Relaxed structures: Fd-3m MgAl2O4(100) on P-3m1 CaMg2Sb2(0001)

3 cells of MgAl2O4(100) on 5 of CaMg2Sb2(0001), with [001] along [1-100]; the film is strained by −0.1% and −3.8% in the plane and +2.2% along its normal. The learned potential PET-MAD placed the film on the substrate, for up to three pairs of terminations. DFT then relaxed up to 6 Å on each side of the interface, with the rest of the substrate held and the rest of the film rigid, and the same atoms of each slab alone.

The interface (54 Al, 15 Ca, 57 Mg, 108 O and 30 Sb atoms), relaxed in r2SCAN+rVV10:
264
Lattice="0 8.0572 0 -11.6295 -4.0286 0 0 0 56" pbc="T T F"
Mg -9.306 -2.681 7.543
Mg -6.981 1.347 7.543
Mg -2.329 1.347 7.543
Mg -4.655 5.376 7.543
Mg -0.003 5.376 7.543
Sb -6.979 -1.34 8.137
Sb -9.305 2.689 8.137
Sb -4.653 2.689 8.137
Sb -0.001 2.689 8.137
Sb -2.327 6.717 8.137
Ca -11.626 -4.027 10.094
Ca -9.3 0.002 10.094
Ca -4.648 0.002 10.094
Ca -6.974 4.031 10.094
Ca -2.322 4.031 10.094
Sb -9.304 -2.686 11.921
Sb -6.978 1.343 11.921
Sb -2.326 1.343 11.921
Sb -4.652 5.371 11.921
Sb 0 5.371 11.921
Mg -6.978 -1.343 12.848
Mg -9.304 2.686 12.848
Mg -4.652 2.686 12.848
Mg 0 2.686 12.848
Mg -2.326 6.714 12.848
Mg -9.304 -2.686 14.826
Mg -6.978 1.343 14.826
Mg -2.326 1.343 14.826
Mg -4.652 5.371 14.826
Mg 0 5.371 14.826
Sb -6.978 -1.343 15.754
Sb -9.304 2.686 15.754
Sb -4.652 2.686 15.754
Sb 0 2.686 15.754
Sb -2.326 6.714 15.754
Ca -9.304 0 17.606
Ca -4.652 0 17.606
Ca 0 0 17.606
Ca -6.978 4.029 17.606
Ca -2.326 4.029 17.606
Sb -9.304 -2.686 19.459
Sb -6.978 1.343 19.459
Sb -2.326 1.343 19.459
Sb -4.652 5.371 19.459
Sb 0 5.371 19.459
Mg -6.978 -1.343 20.386
Mg -9.304 2.686 20.386
Mg -4.652 2.686 20.386
Mg 0 2.686 20.386
Mg -2.326 6.714 20.386
Mg -9.304 -2.686 22.364
Mg -6.978 1.343 22.364
Mg -2.326 1.343 22.364
Mg -4.652 5.371 22.364
Mg 0 5.371 22.364
Sb -6.968 -1.339 23.251
Sb -9.325 2.681 23.253
Sb -4.629 2.696 23.279
Sb -0.021 2.681 23.305
Sb -2.313 6.713 23.373
Ca -6.988 4.066 25.01
Ca -9.359 -0.033 25.069
Ca -4.674 0.05 25.084
Ca -11.486 4.045 25.243
Ca -2.343 4.009 25.212
Sb -7.104 1.381 26.535
Sb -9.121 -2.715 26.906
Sb -2.131 1.508 27.048
Sb -4.757 5.345 27.121
Sb -0.085 5.392 27.204
Mg -2.423 6.788 27.532
Mg -7.079 -0.981 27.753
Mg -11.264 -1.317 27.925
Mg -4.984 2.514 27.882
Mg -8.298 3.125 28.362
O -6.512 3.391 29.248
O -10.093 -0.616 29.36
O -4.476 1.453 29.43
O -2.524 7.143 29.414
Al -2.934 0.743 29.51
Al -10.293 1.084 29.479
Al -6.084 5.055 29.454
O -9.771 2.763 29.591
O -6.934 -1.456 29.691
Mg -8.992 -1.855 30.278
Mg -1.393 6.057 30.387
Mg -5.65 2.282 30.636
O -2.273 1.146 31.233
O -10.018 1.118 31.407
Al -9.945 3.065 31.397
O -6.019 5.004 31.352
O -4.45 -1.221 31.513
Al -6.267 -1.023 31.471
O -0.547 2.814 31.459
O -10.109 -3.1 31.561
Al -0.369 1.025 31.63
O -0.294 7.195 31.585
O -6.362 0.84 31.719
O -8.155 2.775 31.653
Al -2.309 2.988 31.7
O -4.171 3.15 31.735
O -2.382 4.886 31.656
O -8.167 -0.89 31.815
Al -4.243 5.081 31.783
Al -8.219 1.005 31.859
Mg -11.039 -0.093 32.519
Mg -3.318 -0.042 32.489
Mg -7.15 4.024 32.62
O -6.289 -0.944 33.513
O -0.318 0.857 33.473
O -10.155 3.149 33.462
O -2.38 3.102 33.548
Al -10.05 -3.051 33.611
O -4.149 4.883 33.596
Al -0.356 7.003 33.571
Al -8.14 -1.057 33.677
O -8.074 0.838 33.661
Al -6.183 0.938 33.661
Al -4.255 2.97 33.668
Al -2.277 5.013 33.674
O -0.422 5.108 33.746
O -2.233 6.91 33.734
O -10.029 -1.168 33.794
O -4.301 1.073 33.762
O -6.105 2.87 33.783
O -8.195 5.113 33.787
Mg -9.15 2.042 34.681
Mg -1.317 1.966 34.689
Mg -5.235 6.037 34.687
O -9.984 -2.945 35.575
O -8.188 -1.159 35.573
O -6.108 1.084 35.575
O -4.312 2.869 35.573
O -2.231 5.113 35.575
O -0.435 6.898 35.573
Al -10.055 -1.044 35.709
Al -4.241 0.97 35.71
Al -6.179 2.984 35.709
Al -8.117 4.998 35.71
Al -0.364 4.998 35.71
Al -2.302 7.013 35.709
O -4.17 -0.931 35.845
O -10.126 0.855 35.846
O -2.373 0.855 35.846
O -8.046 3.098 35.845
O -0.293 3.098 35.845
O -6.249 4.884 35.846
Mg -7.149 -0.037 36.738
Mg -11.026 3.991 36.738
Mg -3.273 3.991 36.738
O -10.126 -0.932 37.635
O -4.171 0.857 37.635
O -6.249 3.097 37.635
O -8.048 4.885 37.635
O -0.295 4.885 37.635
O -2.373 7.125 37.635
Al -4.241 -1.045 37.769
Al -10.057 0.97 37.77
Al -2.304 0.97 37.77
Al -8.118 2.984 37.769
Al -0.365 2.984 37.769
Al -6.18 4.999 37.77
O -6.11 -1.158 37.903
O -8.188 1.082 37.904
O -0.435 1.083 37.904
O -9.987 2.871 37.903
O -2.234 2.871 37.903
O -4.311 5.111 37.904
Mg -9.088 -2.051 38.801
Mg -5.211 1.977 38.801
Mg -1.335 6.006 38.801
O -4.312 -1.159 39.693
O -9.984 1.084 39.694
O -2.231 1.084 39.694
O -8.188 2.869 39.693
O -0.435 2.869 39.693
O -6.108 5.112 39.694
Al -6.179 -1.044 39.828
Al -8.117 0.97 39.829
Al -0.364 0.97 39.829
Al -10.055 2.984 39.828
Al -2.302 2.984 39.828
Al -4.241 4.998 39.829
O -10.126 -3.173 39.965
O -8.046 -0.931 39.964
O -6.249 0.855 39.965
O -4.17 3.097 39.964
O -2.373 4.884 39.965
O -0.293 7.126 39.964
Mg -11.026 -0.037 40.857
Mg -3.273 -0.037 40.857
Mg -7.149 3.991 40.857
O -6.249 -0.932 41.754
O -8.048 0.857 41.755
O -0.295 0.857 41.755
O -10.126 3.097 41.754
O -2.373 3.097 41.754
O -4.171 4.885 41.755
Al -10.057 -3.058 41.89
Al -8.118 -1.045 41.888
Al -6.18 0.97 41.89
Al -4.241 2.984 41.888
Al -2.304 4.999 41.89
Al -0.365 7.013 41.888
O -9.987 -1.158 42.023
O -4.311 1.082 42.023
O -6.11 2.871 42.023
O -8.188 5.111 42.023
O -0.435 5.111 42.023
O -2.234 6.9 42.023
Mg -9.045 2.021 42.911
Mg -1.292 2.021 42.911
Mg -5.169 6.049 42.911
O -9.991 -2.946 43.823
O -8.183 -1.154 43.806
O -6.115 1.082 43.823
O -4.306 2.874 43.806
O -2.238 5.111 43.823
O -0.43 6.903 43.806
Al -4.227 0.973 43.935
Al -8.104 5.001 43.935
Al -0.351 5.001 43.935
Al -10.056 -1.074 43.95
O -10.055 0.816 44.016
O -2.302 0.816 44.016
Al -6.18 2.955 43.95
O -6.179 4.844 44.016
Al -2.303 6.983 43.95
O -4.141 -0.913 44.119
O -8.017 3.115 44.119
O -0.264 3.115 44.119
Mg -7.25 0.053 45.001
Mg -11.126 4.082 45.001
Mg -3.373 4.082 45.001
Al -9.963 0.99 45.828
O -4.091 0.951 45.784
Al -2.21 0.99 45.828
O -7.967 4.979 45.784
Al -6.086 5.019 45.828
O -0.214 4.979 45.784
O -6.204 -1.192 46.091
O -10.089 -0.873 46.064
O -10.08 2.837 46.091
O -2.327 2.837 46.091
O -6.213 3.155 46.064
O -2.336 7.184 46.064
Al -4.247 -0.908 46.162
O -8.209 1.248 46.223
O -0.456 1.248 46.223
Al -8.123 3.12 46.162
Al -0.37 3.12 46.162
O -4.332 5.277 46.223
Mg -8.907 -2.158 47.259
Mg -5.031 1.871 47.259
Mg -1.154 5.899 47.259
Al -6.418 -0.768 47.834
Al -10.294 3.261 47.834
Al -2.541 3.261 47.834
O -4.862 -0.107 47.895
O -8.738 3.922 47.895
O -0.985 3.922 47.895
O -7.854 -1.21 48.491
O -3.977 2.819 48.491
O -0.101 6.847 48.491

The strained slab of Fd-3m MgAl2O4(100) alone (54 Al, 27 Mg and 108 O atoms), relaxed in r2SCAN+rVV10:
189
Lattice="0 8.0572 0 -11.6295 -4.0286 0 0 0 33.6" pbc="T T F"
O -9.915 -0.6 7.103
O -6.27 3.473 7.134
O -4.445 0.962 7.271
O -2.454 6.696 7.264
O -7.016 -1.496 7.727
Al -10.179 0.907 7.68
O -10.82 2.474 7.681
Al -6.385 4.996 7.691
Al -3.415 -0.156 7.88
Mg -5.439 2.157 8.211
Mg -9.042 -1.747 8.3
Mg -1.137 6.108 8.357
O -4.349 -1.122 9.334
O -2.301 1.033 9.335
Al -6.292 -0.957 9.419
O -8.332 2.818 9.446
O -0.575 2.804 9.441
Al -10.15 3.041 9.404
O -10.19 -3.117 9.492
O -9.977 1.008 9.487
O -5.992 5.111 9.472
O -4.166 3.171 9.635
O -6.351 0.931 9.654
Al -0.45 1.015 9.678
Al -2.34 2.935 9.66
O -2.324 4.897 9.675
Al -4.172 5.086 9.719
O -8.152 -0.845 9.834
O -0.383 7.198 9.793
Al -8.181 1.064 9.853
Mg -7.205 3.955 10.535
Mg -11.099 -0.131 10.583
Mg -3.307 -0.042 10.631
O -6.236 -0.888 11.472
O -0.293 0.909 11.536
O -2.404 3.103 11.531
O -10.145 3.163 11.479
O -4.139 4.924 11.545
Al -10.046 -3.038 11.627
O -8.039 0.897 11.649
Al -6.168 0.984 11.644
Al -4.268 3.007 11.637
Al -0.361 7.035 11.646
Al -8.115 -1.036 11.668
Al -2.264 5.015 11.651
O -10.003 -1.154 11.799
O -4.311 1.114 11.774
O -6.115 2.901 11.766
O -8.179 5.12 11.761
O -0.415 5.114 11.783
O -2.242 6.915 11.8
Mg -9.147 2.05 12.694
Mg -1.343 2.003 12.705
Mg -5.24 6.042 12.675
O -9.983 -2.93 13.579
O -8.188 -1.145 13.577
O -6.107 1.098 13.579
O -4.311 2.884 13.577
O -2.231 5.127 13.579
O -0.435 6.912 13.577
Al -10.055 -1.03 13.713
Al -4.24 0.984 13.713
Al -6.178 2.999 13.713
Al -8.117 5.013 13.713
Al -0.364 5.013 13.713
Al -2.302 7.027 13.713
O -4.169 -0.917 13.849
O -10.125 0.87 13.85
O -2.372 0.87 13.85
O -8.045 3.112 13.849
O -0.292 3.112 13.849
O -6.249 4.898 13.85
Mg -7.149 -0.023 14.741
Mg -11.025 4.006 14.741
Mg -3.272 4.006 14.741
O -10.125 -0.917 15.639
O -4.171 0.871 15.639
O -6.248 3.111 15.639
O -8.047 4.9 15.639
O -0.294 4.9 15.639
O -2.372 7.14 15.639
Al -4.241 -1.03 15.772
Al -10.056 0.985 15.774
Al -2.303 0.985 15.774
Al -8.117 2.998 15.772
Al -0.364 2.998 15.772
Al -6.18 5.013 15.774
O -6.11 -1.143 15.907
O -8.187 1.097 15.908
O -0.434 1.097 15.908
O -9.986 2.885 15.907
O -2.233 2.885 15.907
O -4.311 5.125 15.908
Mg -9.087 -2.037 16.805
Mg -5.21 1.992 16.805
Mg -1.334 6.02 16.805
O -4.311 -1.145 17.697
O -9.983 1.098 17.698
O -2.231 1.098 17.698
O -8.188 2.884 17.697
O -0.435 2.884 17.697
O -6.107 5.127 17.698
Al -6.178 -1.03 17.832
Al -8.117 0.984 17.833
Al -0.364 0.984 17.833
Al -10.055 2.999 17.832
Al -2.302 2.999 17.832
Al -4.24 5.012 17.833
O -10.125 -3.159 17.969
O -8.045 -0.917 17.968
O -6.249 0.87 17.969
O -4.169 3.112 17.968
O -2.372 4.898 17.969
O -0.292 7.141 17.968
Mg -11.025 -0.023 18.861
Mg -3.272 -0.023 18.861
Mg -7.149 4.006 18.861
O -6.248 -0.918 19.758
O -8.047 0.871 19.759
O -0.294 0.871 19.759
O -10.125 3.111 19.758
O -2.372 3.111 19.758
O -4.171 4.9 19.759
Al -10.056 -3.044 19.893
Al -8.117 -1.03 19.892
Al -6.18 0.985 19.893
Al -4.241 2.998 19.892
Al -2.303 5.013 19.893
Al -0.364 7.027 19.892
O -9.986 -1.143 20.027
O -4.311 1.097 20.027
O -6.11 2.885 20.027
O -8.187 5.125 20.027
O -0.434 5.125 20.027
O -2.233 6.914 20.027
Mg -9.045 2.035 20.915
Mg -1.292 2.035 20.915
Mg -5.168 6.064 20.915
O -9.99 -2.932 21.827
O -8.182 -1.14 21.809
O -6.114 1.096 21.827
O -4.306 2.889 21.809
O -2.237 5.125 21.827
O -0.429 6.917 21.809
Al -4.227 0.987 21.939
Al -8.103 5.016 21.939
Al -0.35 5.016 21.939
Al -10.055 -1.06 21.954
O -10.055 0.83 22.02
O -2.301 0.83 22.02
Al -6.179 2.969 21.954
O -6.178 4.859 22.02
Al -2.302 6.998 21.954
O -4.14 -0.899 22.122
O -8.017 3.13 22.122
O -0.264 3.13 22.122
Mg -7.249 0.068 23.005
Mg -11.126 4.096 23.005
Mg -3.373 4.096 23.005
Al -9.962 1.004 23.832
O -4.09 0.965 23.787
Al -2.209 1.004 23.832
O -7.966 4.994 23.787
Al -6.086 5.033 23.832
O -0.213 4.994 23.787
O -6.203 -1.177 24.095
O -10.089 -0.859 24.068
O -10.079 2.851 24.095
O -2.326 2.851 24.095
O -6.212 3.17 24.068
O -2.336 7.198 24.068
Al -4.246 -0.894 24.165
O -8.208 1.262 24.227
O -0.455 1.262 24.227
Al -8.123 3.135 24.165
Al -0.369 3.135 24.165
O -4.331 5.291 24.227
Mg -8.906 -2.143 25.263
Mg -5.03 1.885 25.263
Mg -1.153 5.914 25.263
Al -6.417 -0.753 25.838
Al -10.293 3.275 25.838
Al -2.54 3.275 25.838
O -4.861 -0.092 25.899
O -8.737 3.936 25.899
O -0.984 3.936 25.899
O -7.853 -1.196 26.495
O -3.976 2.833 26.495
O -0.1 6.862 26.495
